Relaxed crystal structures

Eu2SF2 (P-3m1), relaxed in r2SCAN:
{"group": "P-3m1", "cell": {"a": 4.109, "c": 6.831}, "sites": [["Eu", "2d", "1/3", "2/3", 0.2541], ["F", "2d", "1/3", "2/3", 0.6187], ["S", "1a", 0, 0, 0]]}

Eu2TeF2 (I4/mmm), relaxed in BEEF-vdW:
{"group": "I4/mmm", "cell": {"a": 4.19, "c": 13.388}, "sites": [["Eu", "4e", 0, 0, 0.3577], ["Te", "2a", 0, 0, 0], ["F", "4d", 0, 0.5, 0.25]]}
